Relaxed structures: YOBr on WSTe

In the stack, the two sheets are strained by up to about 3% to share a cell.

The stack (Br20O20S15Te15W15Y20), relaxed in r2SCAN+rVV10:
105
Lattice="12.0765 0 0 -0.2323 12.0742 0 0 0 26.6918" pbc="T T F"
S 6.975 0.266 7.001
S 3.738 1.072 7.002
S 0.503 1.876 7.002
S 9.343 2.682 7.001
S 6.105 3.485 6.999
S 2.872 4.29 6.999
S 11.712 5.095 6.997
S 8.476 5.902 6.996
S 5.241 6.705 6.999
S 2.005 7.511 6.998
S 10.845 8.317 7
S 7.61 9.122 6.999
S 4.374 9.926 7
S 1.138 10.73 7.001
S 9.978 11.536 7.001
W 12.072 0.004 8.476
W 8.837 0.809 8.478
W 5.602 1.614 8.479
W 2.366 2.419 8.479
W 11.205 3.223 8.478
W 7.97 4.027 8.475
W 4.735 4.834 8.474
W 1.499 5.639 8.471
W 10.339 6.445 8.47
W 7.103 7.248 8.471
W 3.868 8.052 8.474
W 0.631 8.856 8.476
W 9.471 9.662 8.477
W 6.235 10.468 8.476
W 3 11.273 8.478
Te 6.974 0.265 10.374
Te 3.739 1.071 10.377
Te 0.503 1.877 10.378
Te 9.342 2.684 10.377
Te 6.105 3.49 10.374
Te 2.869 4.297 10.369
Te 11.712 5.102 10.364
Te 8.479 5.904 10.362
Te 5.245 6.706 10.366
Te 2.007 7.509 10.37
Te 10.844 8.314 10.374
Te 7.606 9.119 10.373
Te 4.369 9.924 10.371
Te 1.134 10.727 10.37
Te 9.977 11.533 10.372
Br 10.564 0.775 14.111
Br 6.917 1.981 14.11
Br 3.272 3.185 14.113
Br 11.701 4.392 14.118
Br 8.051 5.601 14.12
Br 4.402 6.811 14.116
Br 0.759 8.02 14.11
Br 9.195 9.227 14.109
Br 5.552 10.435 14.111
Br 1.904 11.643 14.112
Y 4.525 0.774 15.77
Y 0.879 1.981 15.77
Y 9.309 3.188 15.771
Y 5.664 4.395 15.771
Y 2.017 5.603 15.772
Y 10.447 6.811 15.772
Y 6.801 8.019 15.772
Y 3.155 9.226 15.771
Y 11.585 10.433 15.771
Y 7.939 11.641 15.77
O 0.31 0.17 16.906
O 6.348 0.17 16.896
O 2.702 1.378 16.896
O 8.74 1.377 16.906
O 5.094 2.585 16.906
O 11.132 2.584 16.896
O 1.448 3.793 16.906
O 7.486 3.792 16.897
O 3.84 5 16.896
O 9.879 5 16.907
O 0.194 6.208 16.896
O 6.232 6.207 16.906
O 2.585 7.415 16.906
O 8.624 7.415 16.895
O 4.978 8.622 16.895
O 11.016 8.622 16.906
O 1.332 9.83 16.896
O 7.37 9.829 16.906
O 3.724 11.037 16.906
O 9.762 11.037 16.896
Y 10.563 0.774 18.038
Y 6.917 1.981 18.038
Y 3.271 3.188 18.038
Y 11.701 4.396 18.038
Y 8.055 5.603 18.038
Y 4.409 6.811 18.038
Y 0.763 8.019 18.038
Y 9.193 9.226 18.038
Y 5.547 10.433 18.038
Y 1.901 11.641 18.038
Br 4.525 0.774 19.69
Br 0.879 1.981 19.69
Br 9.309 3.189 19.69
Br 5.663 4.396 19.691
Br 2.017 5.603 19.69
Br 10.447 6.811 19.689
Br 6.801 8.018 19.69
Br 3.155 9.226 19.69
Br 11.586 10.433 19.691
Br 7.939 11.64 19.69
